Relaxed structures: P4/nmm LaOBr(001) on P4/nmm PbClF(001)

1 cell of LaOBr(001) on 1 of PbClF(001), with [010] along [100]; the film is strained by −1.3% and −1.3% in the plane and +2.4% along its normal. The learned potential PET-MAD placed the film on the substrate, for up to three pairs of terminations. DFT then relaxed up to 6 Å on each side of the interface, with the rest of the substrate held and the rest of the film rigid, and the same atoms of each slab alone.

The strained slab of P4/nmm LaOBr(001) alone (6 Br, 6 La and 6 O atoms), relaxed in r2SCAN+rVV10:
18
Lattice="4.0876 0 0 0 4.0876 0 0 0 34.56" pbc="T T F"
Br 2.047 4.085 6.874
La 0.002 2.043 8.481
O 2.049 2.042 9.7
O 0.005 4.085 9.7
La 2.047 4.087 10.921
Br 0.003 2.041 12.442
Br 2.046 4.085 14.539
La 0.003 2.041 16.06
O 2.046 2.042 17.279
O 0.002 4.084 17.28
La 2.046 4.085 18.499
Br 0.003 2.041 20.02
Br 2.046 4.085 22.117
La 0.003 2.042 23.632
O 2.052 2.043 24.857
O 0.007 4.087 24.858
La 2.047 4.086 26.078
Br 0.002 2.044 27.688
